Relaxed structures from a DFT study of Ge on Ga's site at the I2 stacking fault on (0001) in GaN (P63mc)

They can include metastable forms and reference structures, such as a clean host or a free molecule. Learned potentials proposed many of the starting structures, and made any amorphous part.

A guest at one site (Ga119GeN120, charge +1), relaxed in r2SCAN:
240
Lattice="9.551 -5.5143 0 0 11.0286 0 -1.5918 -0.9191 25.9299" pbc="T T T"
Ga 4.776 -2.757 -0.002
Ga 7.96 -2.757 -0.001
Ga 0.001 0 -0.001
Ga 3.184 0 -0.001
Ga 6.368 0 -0.001
Ga 1.592 2.757 -0.001
Ga 4.776 2.758 -0.001
Ga 7.96 2.757 -0.002
Ga 0.001 5.515 -0.002
Ga 3.184 5.515 -0.001
Ga 6.368 5.515 -0.002
Ga 1.593 8.272 -0.001
N 4.776 -2.757 1.952
N 7.96 -2.757 1.952
N 0.001 0 1.952
N 3.184 0 1.952
N 6.368 0 1.952
N 1.593 2.757 1.952
N 4.776 2.757 1.952
N 7.96 2.757 1.952
N 0.001 5.515 1.952
N 3.184 5.515 1.952
N 6.368 5.515 1.952
N 1.593 8.272 1.952
Ga 6.368 -3.676 2.588
Ga 1.593 -0.919 2.588
Ga 4.776 -0.919 2.588
Ga 7.96 -0.919 2.588
Ga 0.001 1.838 2.588
Ga 3.185 1.838 2.588
Ga 6.368 1.838 2.588
Ga 1.593 4.596 2.588
Ga 4.776 4.596 2.588
Ga 7.96 4.595 2.588
Ga 0.001 7.352 2.588
Ga 3.185 7.353 2.588
N 6.368 -3.676 4.545
N 1.593 -0.919 4.545
N 4.776 -0.919 4.544
N 7.96 -0.918 4.545
N 0.001 1.838 4.545
N 3.185 1.838 4.545
N 6.369 1.838 4.545
N 1.593 4.595 4.544
N 4.777 4.596 4.545
N 7.96 4.596 4.544
N 0.001 7.352 4.545
N 3.185 7.352 4.545
Ga 4.776 -2.757 5.178
Ga 7.959 -2.756 5.176
Ga 0 0 5.176
Ga 3.185 0 5.176
Ga 6.368 0 5.178
Ga 1.593 2.758 5.176
Ga 4.777 2.758 5.176
Ga 7.96 2.758 5.178
Ga 0.001 5.514 5.178
Ga 3.184 5.514 5.178
Ga 6.369 5.515 5.178
Ga 1.593 8.271 5.176
N 4.775 -2.756 7.138
N 7.959 -2.756 7.135
N 0.001 0 7.137
N 3.184 0 7.137
N 6.367 0 7.138
N 1.593 2.757 7.137
N 4.777 2.758 7.135
N 7.961 2.759 7.138
N 0.002 5.513 7.137
N 3.184 5.513 7.137
N 6.37 5.515 7.138
N 1.593 8.27 7.135
Ga 6.367 -3.675 7.766
Ga 1.593 -0.921 7.76
Ga 4.776 -0.918 7.768
Ga 7.959 -0.918 7.766
Ga -0.001 1.84 7.76
Ga 3.187 1.84 7.76
Ga 6.369 1.839 7.766
Ga 1.593 4.595 7.768
Ga 4.777 4.596 7.766
Ga 7.961 4.596 7.768
Ga 0.001 7.351 7.766
Ga 3.184 7.351 7.766
N 6.366 -3.673 9.726
N 1.593 -0.921 9.727
N 4.769 -0.915 9.736
N 7.957 -0.918 9.726
N -0.002 1.84 9.727
N 3.187 1.84 9.727
N 6.371 1.841 9.726
N 1.593 4.587 9.736
N 4.78 4.596 9.726
N 7.967 4.6 9.736
N 0.002 7.349 9.726
N 3.184 7.349 9.726
Ga 0.007 0.004 10.336
Ga 3.178 0.004 10.336
Ga 1.593 2.75 10.336
Ga 4.773 -2.758 10.356
Ga 7.954 -2.753 10.354
Ga 6.368 0.004 10.356
Ga 4.783 2.761 10.354
Ga 7.963 2.756 10.356
Ga -0.002 5.512 10.356
Ga 3.187 5.512 10.356
Ga 6.369 5.518 10.356
Ga 1.593 8.264 10.354
N 7.957 -2.755 12.314
N 4.768 -2.749 12.316
N 0.054 0.031 12.338
N 3.131 0.031 12.338
N 6.357 0.003 12.316
N 1.593 2.696 12.338
N 4.779 2.759 12.314
N 7.968 2.765 12.316
N 0.003 5.504 12.316
N 3.182 5.503 12.316
N 6.379 5.518 12.316
N 1.593 8.269 12.314
Ga 7.947 -4.58 12.969
Ga 3.177 -1.856 12.969
Ga 6.362 -1.835 12.961
Ge 1.593 0.919 12.96
Ga 4.789 0.935 12.969
Ga 7.96 0.919 12.959
Ga -0.019 3.68 12.969
Ga 3.204 3.679 12.969
Ga 6.374 3.68 12.961
Ga 1.593 6.427 12.961
Ga 4.776 6.434 12.96
Ga 0.008 9.172 12.969
N 1.593 0.919 14.845
N 7.961 -4.597 14.91
N 3.185 -1.837 14.91
N 6.369 -1.838 14.91
N 4.776 0.918 14.91
N 7.96 0.919 14.908
N 0.002 3.677 14.91
N 3.183 3.677 14.91
N 6.367 3.676 14.91
N 1.593 6.434 14.91
N 4.776 6.434 14.908
N 0 9.192 14.91
Ga 6.364 -3.675 15.563
Ga 1.592 -0.94 15.561
Ga 4.78 -0.921 15.564
Ga 7.956 -0.916 15.563
Ga -0.017 1.849 15.561
Ga 3.202 1.849 15.561
Ga 6.372 1.84 15.563
Ga 1.592 4.6 15.564
Ga 4.78 4.598 15.563
Ga 7.956 4.593 15.564
Ga 0 7.348 15.563
Ga 3.185 7.348 15.563
N 6.369 -3.676 17.506
N 1.592 -0.912 17.495
N 4.777 -0.919 17.506
N 7.961 -0.92 17.506
N 0.006 1.835 17.495
N 3.179 1.835 17.495
N 6.367 1.838 17.506
N 1.592 4.596 17.506
N 4.775 4.595 17.506
N 7.959 4.595 17.506
N 0.001 7.354 17.506
N 3.184 7.354 17.506
Ga 7.96 -4.596 18.154
Ga 3.186 -1.837 18.154
Ga 6.369 -1.838 18.156
Ga 1.592 0.919 18.159
Ga 4.776 0.918 18.154
Ga 7.96 0.919 18.156
Ga 0.002 3.677 18.154
Ga 3.183 3.677 18.154
Ga 6.367 3.676 18.156
Ga 1.592 6.435 18.156
Ga 4.776 6.434 18.156
Ga -0.001 9.191 18.154
N 7.961 -4.594 20.098
N 3.183 -1.837 20.098
N 6.368 -1.838 20.1
N 1.592 0.919 20.099
N 4.775 0.92 20.098
N 7.96 0.919 20.1
N 0.001 3.675 20.098
N 3.184 3.675 20.098
N 6.368 3.677 20.1
N 1.592 6.433 20.1
N 4.776 6.434 20.1
N 0.002 9.192 20.098
Ga 6.368 -3.676 20.747
Ga 1.592 -0.919 20.749
Ga 4.776 -0.918 20.747
Ga 7.96 -0.919 20.747
Ga 0 1.839 20.749
Ga 3.185 1.839 20.749
Ga 6.368 1.838 20.747
Ga 1.592 4.595 20.747
Ga 4.776 4.595 20.747
Ga 7.96 4.596 20.747
Ga 0.001 7.353 20.747
Ga 3.184 7.353 20.747
N 6.368 -3.676 22.694
N 1.592 -0.919 22.695
N 4.776 -0.919 22.694
N 7.96 -0.919 22.694
N 0.001 1.838 22.695
N 3.184 1.838 22.695
N 6.368 1.838 22.694
N 1.592 4.595 22.694
N 4.776 4.595 22.694
N 7.96 4.596 22.694
N 0.001 7.353 22.694
N 3.184 7.353 22.694
Ga 7.96 -4.595 23.339
Ga 3.185 -1.838 23.339
Ga 6.368 -1.838 23.338
Ga 1.593 0.919 23.339
Ga 4.776 0.919 23.339
Ga 7.96 0.919 23.338
Ga 0.001 3.677 23.339
Ga 3.184 3.677 23.339
Ga 6.368 3.676 23.338
Ga 1.592 6.434 23.338
Ga 4.776 6.434 23.338
Ga 0 9.191 23.339
N 7.96 -4.595 25.289
N 3.184 -1.838 25.288
N 6.368 -1.838 25.288
N 1.593 0.919 25.289
N 4.776 0.919 25.288
N 7.96 0.919 25.288
N 0.001 3.676 25.288
N 3.184 3.676 25.288
N 6.368 3.677 25.288
N 1.593 6.434 25.288
N 4.776 6.434 25.288
N 0.001 9.191 25.289

A guest at one site (Ga119GeN120, charge +1), relaxed in r2SCAN:
240
Lattice="9.551 -5.5143 0 0 11.0286 0 -1.5918 -0.9191 25.9299" pbc="T T T"
N 4.776 -2.757 1.954
N 7.959 -2.757 1.953
N 0 0 1.954
N 3.184 0 1.953
N 6.367 0 1.953
N 1.592 2.757 1.953
N 4.775 2.757 1.954
N 7.959 2.757 1.953
N 0 5.514 1.954
N 3.184 5.514 1.953
N 6.367 5.514 1.953
N 1.592 8.271 1.953
Ga 6.367 -3.676 2.586
Ga 1.593 -0.92 2.584
Ga 4.776 -0.919 2.586
Ga 7.959 -0.919 2.586
Ga 0 1.839 2.584
Ga 3.184 1.838 2.586
Ga 6.367 1.838 2.586
Ga 1.592 4.595 2.586
Ga 4.775 4.595 2.586
Ga 7.958 4.594 2.584
Ga 0 7.352 2.586
Ga 3.184 7.352 2.586
N 6.368 -3.677 4.547
N 1.593 -0.92 4.545
N 4.775 -0.919 4.546
N 7.959 -0.92 4.546
N 0 1.839 4.545
N 3.183 1.838 4.547
N 6.368 1.838 4.546
N 1.592 4.594 4.546
N 4.776 4.596 4.546
N 7.958 4.594 4.545
N 0 7.353 4.547
N 3.183 7.352 4.546
Ga 4.775 -2.757 5.175
Ga 7.959 -2.757 5.175
Ga 0 0 5.161
Ga 3.184 0 5.175
Ga 6.367 0 5.176
Ga 1.592 2.757 5.175
Ga 4.776 2.757 5.175
Ga 7.959 2.756 5.175
Ga 0 5.514 5.175
Ga 3.184 5.514 5.176
Ga 6.367 5.514 5.175
Ga 1.592 8.271 5.175
N 4.776 -2.758 7.134
N 7.962 -2.76 7.141
N 0 0 7.128
N 3.18 -0.002 7.141
N 6.367 0 7.137
N 1.589 2.754 7.141
N 4.775 2.757 7.134
N 7.96 2.761 7.141
N 0 5.515 7.134
N 3.184 5.514 7.137
N 6.371 5.513 7.141
N 1.591 8.275 7.141
Ga 1.588 -0.917 7.746
Ga 0 1.833 7.746
Ga 7.963 4.597 7.746
Ga 6.365 -3.675 7.767
Ga 4.776 -0.921 7.766
Ga 7.96 -0.918 7.766
Ga 3.186 1.839 7.767
Ga 6.366 1.838 7.766
Ga 1.591 4.596 7.766
Ga 4.775 4.594 7.766
Ga 0 7.349 7.767
Ga 3.185 7.352 7.766
N 6.365 -3.675 9.724
N 1.538 -0.888 9.744
N 4.764 -0.917 9.724
N 7.963 -0.93 9.724
N 0 1.776 9.744
N 3.186 1.839 9.724
N 6.375 1.847 9.724
N 1.588 4.585 9.724
N 4.787 4.597 9.724
N 8.013 4.626 9.744
N 0 7.35 9.724
N 3.176 7.361 9.724
Ga 4.771 -2.754 10.368
Ga 7.94 -2.754 10.373
Ge 0 0 10.363
Ga 3.196 0.014 10.373
Ga 6.367 0 10.363
Ga 7.966 2.739 10.373
Ga 1.611 2.761 10.373
Ga 4.781 2.76 10.368
Ga 0 5.508 10.368
Ga 3.184 5.514 10.363
Ga 6.355 5.529 10.373
Ga 1.586 8.253 10.373
N 0 0 12.25
N 4.777 -2.758 12.317
N 7.962 -2.757 12.316
N 3.183 -0.002 12.315
N 6.367 0 12.313
N 1.59 2.757 12.315
N 4.774 2.756 12.317
N 7.958 2.759 12.315
N 0 5.515 12.317
N 3.184 5.514 12.313
N 6.368 5.512 12.316
N 1.593 8.273 12.315
Ga 7.941 -4.585 12.964
Ga 3.188 -1.841 12.969
Ga 6.365 -1.835 12.967
Ga 1.61 0.929 12.964
Ga 4.78 0.92 12.967
Ga 7.958 0.915 12.967
Ga 0 3.681 12.969
Ga 3.186 3.679 12.967
Ga 6.363 3.673 12.969
Ga 1.593 6.429 12.967
Ga 4.771 6.434 12.967
Ga 0 9.169 12.964
N 7.966 -4.599 14.9
N 3.185 -1.839 14.912
N 6.369 -1.839 14.911
N 1.585 0.915 14.9
N 4.774 0.917 14.911
N 7.959 0.921 14.911
N 0 3.677 14.912
N 3.182 3.676 14.911
N 6.366 3.675 14.912
N 1.592 6.435 14.911
N 4.777 6.432 14.911
N 0 9.198 14.9
Ga 6.368 -3.677 15.561
Ga 1.594 -0.921 15.562
Ga 4.777 -0.92 15.565
Ga 7.959 -0.918 15.565
Ga 0 1.841 15.562
Ga 3.183 1.837 15.561
Ga 6.366 1.837 15.565
Ga 1.592 4.597 15.565
Ga 4.774 4.594 15.565
Ga 7.957 4.594 15.562
Ga 0 7.353 15.561
Ga 3.185 7.352 15.565
N 6.369 -3.678 17.505
N 1.591 -0.919 17.505
N 4.776 -0.92 17.509
N 7.959 -0.919 17.509
N 0 1.837 17.505
N 3.181 1.837 17.505
N 6.367 1.838 17.509
N 1.591 4.596 17.509
N 4.775 4.594 17.509
N 7.96 4.595 17.505
N 0 7.355 17.505
N 3.184 7.352 17.509
Ga 7.96 -4.596 18.155
Ga 3.184 -1.838 18.155
Ga 6.368 -1.839 18.155
Ga 1.591 0.918 18.155
Ga 4.775 0.918 18.155
Ga 7.959 0.92 18.155
Ga 0 3.676 18.155
Ga 3.183 3.675 18.155
Ga 6.367 3.676 18.155
Ga 1.592 6.434 18.155
Ga 4.776 6.433 18.155
Ga 0 9.191 18.155
N 7.959 -4.596 20.102
N 3.183 -1.838 20.102
N 6.367 -1.839 20.102
N 1.592 0.919 20.102
N 4.775 0.919 20.102
N 7.96 0.919 20.102
N 0 3.676 20.102
N 3.184 3.676 20.102
N 6.368 3.676 20.102
N 1.591 6.433 20.102
N 4.776 6.433 20.102
N 0 9.191 20.102
Ga 6.367 -3.676 20.747
Ga 1.592 -0.919 20.747
Ga 4.775 -0.919 20.746
Ga 7.959 -0.919 20.746
Ga 0 1.838 20.747
Ga 3.184 1.838 20.746
Ga 6.367 1.838 20.746
Ga 1.592 4.595 20.746
Ga 4.775 4.595 20.746
Ga 7.959 4.595 20.747
Ga 0 7.352 20.747
Ga 3.184 7.352 20.746
N 6.367 -3.676 22.697
N 1.592 -0.919 22.697
N 4.776 -0.919 22.696
N 7.959 -0.919 22.696
N 0 1.838 22.697
N 3.184 1.838 22.696
N 6.367 1.838 22.696
N 1.592 4.595 22.696
N 4.775 4.595 22.696
N 7.959 4.595 22.697
N 0 7.352 22.697
N 3.184 7.352 22.696
Ga 7.959 -4.595 23.337
Ga 3.184 -1.838 23.337
Ga 6.367 -1.838 23.337
Ga 1.592 0.919 23.337
Ga 4.775 0.919 23.337
Ga 7.959 0.919 23.336
Ga 0 3.676 23.337
Ga 3.184 3.676 23.337
Ga 6.367 3.676 23.337
Ga 1.592 6.433 23.337
Ga 4.775 6.433 23.336
Ga 0 9.19 23.337
N 7.959 -4.595 25.291
N 3.184 -1.838 25.29
N 6.367 -1.838 25.29
N 1.592 0.919 25.29
N 4.775 0.919 25.29
N 7.959 0.919 25.29
N 0 3.676 25.29
N 3.184 3.676 25.29
N 6.367 3.676 25.29
N 1.592 6.433 25.29
N 4.775 6.433 25.29
N 0 9.19 25.291
Ga 3.184 -3.676 25.927
Ga 6.367 -3.676 25.926
Ga -1.592 -0.919 25.926
Ga 1.592 -0.919 25.926
Ga 4.775 -0.919 25.926
Ga 0 1.838 25.926
Ga 3.184 1.838 25.927
Ga 6.367 1.838 25.926
Ga -1.592 4.595 25.927
Ga 1.592 4.595 25.926
Ga 4.775 4.595 25.926
Ga 0 7.352 25.926

A guest at one site (Ga119GeN120, charge +1), relaxed in r2SCAN:
240
Lattice="9.551 -5.5143 0 0 11.0286 0 -1.5918 -0.9191 25.9299" pbc="T T T"
Ga 4.776 -2.757 0
Ga 7.96 -2.757 0
Ga 0.001 0 0
Ga 3.184 0 0.001
Ga 6.368 0 0.001
Ga 1.592 2.757 0.001
Ga 4.776 2.757 0.002
Ga 7.96 2.757 0.001
Ga 0.001 5.514 0
Ga 3.184 5.514 0.001
Ga 6.368 5.514 0.001
Ga 1.592 8.271 0
N 4.776 -2.757 1.95
N 7.96 -2.757 1.95
N 0 0 1.95
N 3.184 0 1.951
N 6.368 0 1.951
N 1.592 2.757 1.951
N 4.776 2.757 1.951
N 7.96 2.757 1.951
N 0.001 5.514 1.95
N 3.184 5.514 1.951
N 6.368 5.514 1.951
N 1.592 8.271 1.95
Ga 6.368 -3.676 2.591
Ga 1.592 -0.919 2.59
Ga 4.776 -0.919 2.591
Ga 7.96 -0.919 2.59
Ga 0 1.838 2.59
Ga 3.184 1.838 2.591
Ga 6.368 1.838 2.591
Ga 1.592 4.595 2.591
Ga 4.776 4.595 2.591
Ga 7.96 4.595 2.591
Ga 0.001 7.352 2.591
Ga 3.184 7.352 2.59
N 6.368 -3.676 4.544
N 1.592 -0.919 4.544
N 4.776 -0.919 4.544
N 7.96 -0.919 4.543
N 0 1.838 4.544
N 3.184 1.838 4.544
N 6.368 1.838 4.544
N 1.592 4.595 4.544
N 4.776 4.595 4.544
N 7.96 4.595 4.543
N 0 7.352 4.544
N 3.184 7.352 4.543
Ga 4.776 -2.757 5.18
Ga 7.96 -2.757 5.18
Ga 0 0 5.18
Ga 3.184 0 5.18
Ga 6.368 0 5.18
Ga 1.592 2.757 5.18
Ga 4.776 2.757 5.18
Ga 7.96 2.757 5.18
Ga 0 5.514 5.18
Ga 3.184 5.514 5.18
Ga 6.368 5.514 5.18
Ga 1.592 8.271 5.18
N 4.775 -2.758 7.136
N 7.959 -2.757 7.136
N 0.001 0 7.136
N 3.184 0 7.137
N 6.367 0 7.136
N 1.592 2.757 7.137
N 4.776 2.757 7.137
N 7.96 2.758 7.136
N 0 5.514 7.136
N 3.184 5.514 7.136
N 6.368 5.514 7.136
N 1.593 8.271 7.136
Ga 6.368 -3.676 7.768
Ga 1.592 -0.92 7.768
Ga 4.776 -0.92 7.768
Ga 7.959 -0.919 7.769
Ga 0 1.838 7.768
Ga 3.184 1.838 7.767
Ga 6.368 1.838 7.768
Ga 1.592 4.596 7.768
Ga 4.776 4.596 7.768
Ga 7.96 4.596 7.769
Ga 0 7.352 7.768
Ga 3.184 7.351 7.769
N 6.368 -3.676 9.726
N 1.592 -0.92 9.729
N 4.776 -0.92 9.729
N 7.957 -0.918 9.73
N -0.001 1.838 9.729
N 3.184 1.838 9.729
N 6.369 1.838 9.729
N 1.592 4.596 9.729
N 4.776 4.596 9.729
N 7.962 4.597 9.73
N 3.184 7.35 9.73
N 0 7.352 9.726
Ga 4.776 -2.759 10.356
Ga 7.958 -2.756 10.356
Ga 0.002 0.001 10.358
Ga 3.184 -0.002 10.35
Ga 6.366 0.001 10.358
Ga 1.59 2.758 10.35
Ga 4.778 2.758 10.35
Ga 7.961 2.758 10.356
Ga -0.001 5.516 10.356
Ga 3.184 5.513 10.358
Ga 6.369 5.516 10.356
Ga 1.592 8.269 10.356
N 4.775 -2.761 12.318
N 7.957 -2.755 12.318
N 0.008 0.004 12.329
N 3.184 -0.003 12.32
N 6.361 0.004 12.329
N 1.59 2.758 12.32
N 4.778 2.758 12.32
N 7.962 2.759 12.318
N -0.003 5.515 12.318
N 3.184 5.506 12.329
N 6.371 5.515 12.318
N 1.593 8.268 12.318
Ga 3.184 -1.846 12.949
Ga 1.598 0.922 12.933
Ga 4.77 0.922 12.933
Ga -0.006 3.68 12.949
Ga 3.184 3.669 12.933
Ga 6.374 3.68 12.949
Ga 7.96 -4.591 12.952
Ga 6.364 -1.84 12.952
Ga 7.959 0.923 12.952
Ga 1.589 6.431 12.952
Ga 4.779 6.431 12.952
Ga 0.004 9.189 12.952
N 7.971 -4.592 14.911
N 3.184 -1.842 14.909
N 6.359 -1.83 14.911
N 1.646 0.95 14.933
N 4.723 0.95 14.933
N 7.949 0.923 14.911
N 3.184 3.615 14.933
N -0.003 3.678 14.909
N 6.371 3.678 14.909
N 1.595 6.422 14.911
N 4.774 6.422 14.911
N 0.009 9.198 14.911
Ga 6.368 -3.676 15.556
Ga 1.601 -0.938 15.566
Ga 4.768 -0.938 15.566
Ga 7.954 -0.915 15.558
Ge 3.184 1.838 15.557
Ga -0.012 1.855 15.566
Ga 6.38 1.855 15.566
Ga 1.572 4.598 15.566
Ga 4.797 4.598 15.566
Ga 7.966 4.599 15.558
Ga 3.184 7.345 15.558
Ga 0.001 7.352 15.556
N 3.184 1.838 17.441
N 6.368 -3.676 17.503
N 1.595 -0.919 17.505
N 4.774 -0.919 17.505
N 7.959 -0.919 17.505
N 0.002 1.84 17.505
N 6.367 1.84 17.505
N 1.591 4.594 17.505
N 4.778 4.594 17.505
N 7.961 4.596 17.505
N 0.001 7.352 17.503
N 3.184 7.352 17.505
Ga 7.956 -4.597 18.155
Ga 3.185 -1.843 18.159
Ga 6.371 -1.841 18.155
Ga 1.575 0.909 18.153
Ga 4.795 0.909 18.153
Ga 7.964 0.918 18.155
Ga -0.004 3.679 18.159
Ga 3.185 3.697 18.153
Ga 6.373 3.679 18.159
Ga 1.592 6.437 18.155
Ga 4.777 6.437 18.155
Ga -0.002 9.188 18.155
N 7.961 -4.595 20.098
N 3.185 -1.839 20.1
N 6.367 -1.837 20.098
N 1.598 0.922 20.087
N 4.771 0.922 20.087
N 7.959 0.92 20.098
N 0 3.677 20.1
N 3.185 3.67 20.087
N 6.369 3.677 20.1
N 1.593 6.432 20.098
N 4.776 6.432 20.098
N 0.002 9.191 20.098
Ga 6.368 -3.676 20.749
Ga 1.593 -0.92 20.747
Ga 4.776 -0.92 20.747
Ga 7.959 -0.918 20.749
Ga 0.001 1.839 20.747
Ga 6.369 1.839 20.747
Ga 1.592 4.595 20.747
Ga 4.777 4.595 20.747
Ga 7.961 4.596 20.749
Ga 0.001 7.352 20.749
Ga 3.185 7.351 20.749
Ga 3.185 1.838 20.752
N 6.368 -3.676 22.693
N 1.593 -0.917 22.69
N 4.776 -0.917 22.69
N 7.96 -0.919 22.693
N 0.002 1.837 22.69
N 3.184 1.838 22.691
N 6.367 1.837 22.69
N 1.594 4.594 22.69
N 4.775 4.594 22.69
N 7.96 4.595 22.693
N 0.001 7.352 22.693
N 3.184 7.353 22.693
Ga 7.96 -4.595 23.34
Ga 3.184 -1.837 23.339
Ga 6.368 -1.838 23.34
Ga 1.592 0.919 23.341
Ga 4.777 0.919 23.341
Ga 7.96 0.919 23.34
Ga 0.001 3.676 23.339
Ga 3.184 3.677 23.341
Ga 6.368 3.676 23.339
Ga 1.593 6.433 23.34
Ga 4.776 6.433 23.34
Ga 0.001 9.191 23.34
N 7.96 -4.595 25.286
N 3.184 -1.838 25.286
N 6.368 -1.838 25.286
N 1.593 0.919 25.287
N 4.776 0.919 25.287
N 7.96 0.919 25.286
N 0.001 3.676 25.286
N 3.184 3.676 25.287
N 6.368 3.676 25.286
N 1.592 6.433 25.286
N 4.776 6.433 25.286
N 0.001 9.191 25.286

A guest at one site (Ga119GeN120, charge +1), relaxed in r2SCAN:
240
Lattice="9.551 -5.5143 0 0 11.0286 0 -1.5918 -0.9191 25.9299" pbc="T T T"
N 4.776 -2.757 1.953
N 7.96 -2.758 1.953
N 0.001 0 1.954
N 3.184 -0.002 1.952
N 6.367 0 1.954
N 1.591 2.757 1.952
N 4.777 2.757 1.952
N 7.959 2.756 1.953
N 0.001 5.514 1.953
N 3.184 5.513 1.954
N 6.367 5.514 1.953
N 1.592 8.271 1.953
Ga 6.368 -3.677 2.583
Ga 1.592 -0.92 2.582
Ga 4.776 -0.92 2.582
Ga 7.96 -0.92 2.582
Ga 0 1.837 2.582
Ga 3.184 1.837 2.569
Ga 6.368 1.837 2.582
Ga 1.592 4.595 2.582
Ga 4.776 4.595 2.582
Ga 7.959 4.594 2.582
Ga 0 7.352 2.583
Ga 3.184 7.352 2.582
N 6.368 -3.677 4.544
N 1.595 -0.917 4.548
N 4.773 -0.917 4.548
N 7.959 -0.919 4.542
N 0.004 1.839 4.548
N 3.184 1.837 4.536
N 6.364 1.839 4.548
N 1.593 4.591 4.548
N 4.775 4.591 4.548
N 7.96 4.595 4.542
N 0 7.352 4.544
N 3.184 7.351 4.542
Ga 4.775 -2.759 5.173
Ga 7.959 -2.757 5.173
Ga -0.002 -0.002 5.174
Ga 3.184 0.004 5.153
Ga 6.37 -0.002 5.174
Ga 1.596 2.754 5.153
Ga 4.772 2.754 5.153
Ga 7.96 2.758 5.173
Ga -0.001 5.514 5.173
Ga 3.184 5.517 5.173
Ga 6.369 5.514 5.173
Ga 1.593 8.27 5.173
N 7.971 -2.76 7.131
N 4.772 -2.747 7.131
N -0.003 -0.003 7.131
N 6.371 -0.003 7.131
N 7.948 2.754 7.131
N 0.008 5.505 7.131
N 3.184 5.517 7.131
N 6.36 5.505 7.131
N 1.596 8.282 7.131
N 3.184 0.062 7.151
N 1.646 2.725 7.151
N 4.722 2.725 7.151
Ga 6.368 -3.677 7.772
Ga 1.572 -0.923 7.782
Ga 4.796 -0.923 7.782
Ga 7.965 -0.923 7.777
Ga -0.012 1.821 7.782
Ge 3.184 1.837 7.772
Ga 6.38 1.821 7.782
Ga 1.6 4.613 7.782
Ga 4.768 4.613 7.782
Ga 7.954 4.591 7.777
Ga 0 7.352 7.772
Ga 3.184 7.358 7.777
N 6.368 -3.677 9.72
N 1.591 -0.918 9.723
N 4.777 -0.918 9.723
N 7.96 -0.92 9.724
N 0.001 1.835 9.723
N 3.184 1.837 9.657
N 6.367 1.835 9.723
N 1.594 4.595 9.723
N 4.774 4.595 9.723
N 7.959 4.594 9.724
N 0 7.352 9.72
N 3.184 7.353 9.724
Ga 4.777 -2.762 10.371
Ga 7.956 -2.757 10.371
Ga -0.004 -0.003 10.376
Ga 3.184 -0.022 10.368
Ga 6.372 -0.003 10.376
Ga 1.574 2.767 10.368
Ga 4.794 2.767 10.368
Ga 7.964 2.757 10.371
Ga -0.002 5.517 10.371
Ga 3.184 5.519 10.376
Ga 6.37 5.517 10.371
Ga 1.591 8.267 10.371
N 4.777 -2.756 12.316
N 7.961 -2.759 12.316
N -0.001 -0.001 12.318
N 3.184 0.007 12.304
N 6.369 -0.001 12.318
N 1.599 2.753 12.304
N 4.769 2.753 12.304
N 7.958 2.755 12.316
N 0.002 5.513 12.316
N 3.184 5.515 12.318
N 6.366 5.513 12.316
N 1.592 8.273 12.316
Ga 7.958 -4.597 12.969
Ga 3.184 -1.838 12.964
Ga 6.369 -1.84 12.968
Ga 1.59 0.917 12.966
Ga 4.778 0.917 12.966
Ga 7.961 0.918 12.968
Ga 0.001 3.675 12.964
Ga 3.184 3.678 12.966
Ga 6.367 3.675 12.964
Ga 1.592 6.435 12.969
Ga 4.776 6.435 12.968
Ga -0.001 9.189 12.969
N 7.959 -4.597 14.914
N 3.184 -1.836 14.91
N 6.369 -1.839 14.914
N 1.593 0.919 14.91
N 4.775 0.919 14.91
N 7.96 0.918 14.914
N 0.003 3.674 14.91
N 3.184 3.675 14.91
N 6.365 3.674 14.91
N 1.592 6.434 14.914
N 4.776 6.434 14.914
N -0.001 9.19 14.914
Ga 6.368 -3.677 15.564
Ga 1.591 -0.92 15.562
Ga 4.776 -0.92 15.562
Ga 7.961 -0.921 15.562
Ga 0 1.837 15.562
Ga 3.184 1.837 15.562
Ga 6.368 1.837 15.562
Ga 1.593 4.595 15.562
Ga 4.775 4.595 15.562
Ga 7.958 4.594 15.562
Ga 0 7.352 15.564
Ga 3.184 7.354 15.562
N 6.368 -3.677 17.51
N 1.592 -0.919 17.509
N 4.776 -0.919 17.509
N 7.96 -0.92 17.509
N 0 1.837 17.509
N 3.184 1.837 17.509
N 6.367 1.837 17.509
N 1.592 4.594 17.509
N 4.775 4.594 17.509
N 7.959 4.594 17.509
N 0 7.352 17.51
N 3.184 7.353 17.509
Ga 7.959 -4.596 18.153
Ga 3.184 -1.838 18.153
Ga 6.368 -1.839 18.153
Ga 1.592 0.918 18.153
Ga 4.776 0.918 18.153
Ga 7.959 0.918 18.153
Ga 0.001 3.675 18.153
Ga 3.184 3.675 18.153
Ga 6.367 3.675 18.153
Ga 1.592 6.433 18.153
Ga 4.775 6.433 18.153
Ga 0 9.19 18.153
N 7.96 -4.596 20.104
N 3.184 -1.839 20.104
N 6.368 -1.839 20.103
N 1.592 0.918 20.104
N 4.776 0.918 20.104
N 7.959 0.918 20.103
N 0 3.675 20.104
N 3.184 3.675 20.104
N 6.367 3.675 20.104
N 1.592 6.433 20.103
N 4.776 6.433 20.103
N 0 9.19 20.104
Ga 6.368 -3.677 20.743
Ga 1.592 -0.92 20.744
Ga 4.776 -0.92 20.744
Ga 7.959 -0.92 20.744
Ga 0 1.837 20.744
Ga 3.184 1.837 20.744
Ga 6.368 1.837 20.744
Ga 1.592 4.595 20.744
Ga 4.776 4.595 20.744
Ga 7.959 4.594 20.744
Ga 0 7.352 20.743
Ga 3.184 7.352 20.744
N 6.367 -3.677 22.697
N 1.592 -0.92 22.697
N 4.776 -0.92 22.697
N 7.959 -0.92 22.697
N 0 1.837 22.697
N 3.184 1.837 22.698
N 6.368 1.837 22.697
N 1.592 4.595 22.697
N 4.776 4.595 22.697
N 7.959 4.594 22.697
N 0 7.352 22.697
N 3.184 7.352 22.697
Ga 7.959 -4.596 23.333
Ga 3.184 -1.839 23.333
Ga 6.368 -1.839 23.334
Ga 1.592 0.918 23.334
Ga 4.776 0.918 23.333
Ga 7.959 0.918 23.334
Ga 0 3.676 23.333
Ga 3.184 3.676 23.333
Ga 6.368 3.676 23.334
Ga 1.592 6.433 23.334
Ga 4.776 6.433 23.334
Ga 0 9.19 23.333
N 7.959 -4.596 25.29
N 3.184 -1.839 25.29
N 6.368 -1.839 25.291
N 1.592 0.918 25.291
N 4.776 0.918 25.29
N 7.959 0.918 25.29
N 0 3.676 25.29
N 3.184 3.676 25.29
N 6.368 3.676 25.291
N 1.592 6.433 25.291
N 4.776 6.433 25.29
N 0 9.19 25.29
Ga 3.184 -3.677 25.923
Ga 6.367 -3.677 25.923
Ga -1.592 -0.92 25.923
Ga 1.592 -0.921 25.921
Ga 4.776 -0.92 25.923
Ga -0.001 1.838 25.921
Ga 3.185 1.838 25.921
Ga 6.368 1.837 25.923
Ga -1.592 4.595 25.923
Ga 1.592 4.595 25.923
Ga 4.776 4.595 25.923
Ga 0 7.352 25.923
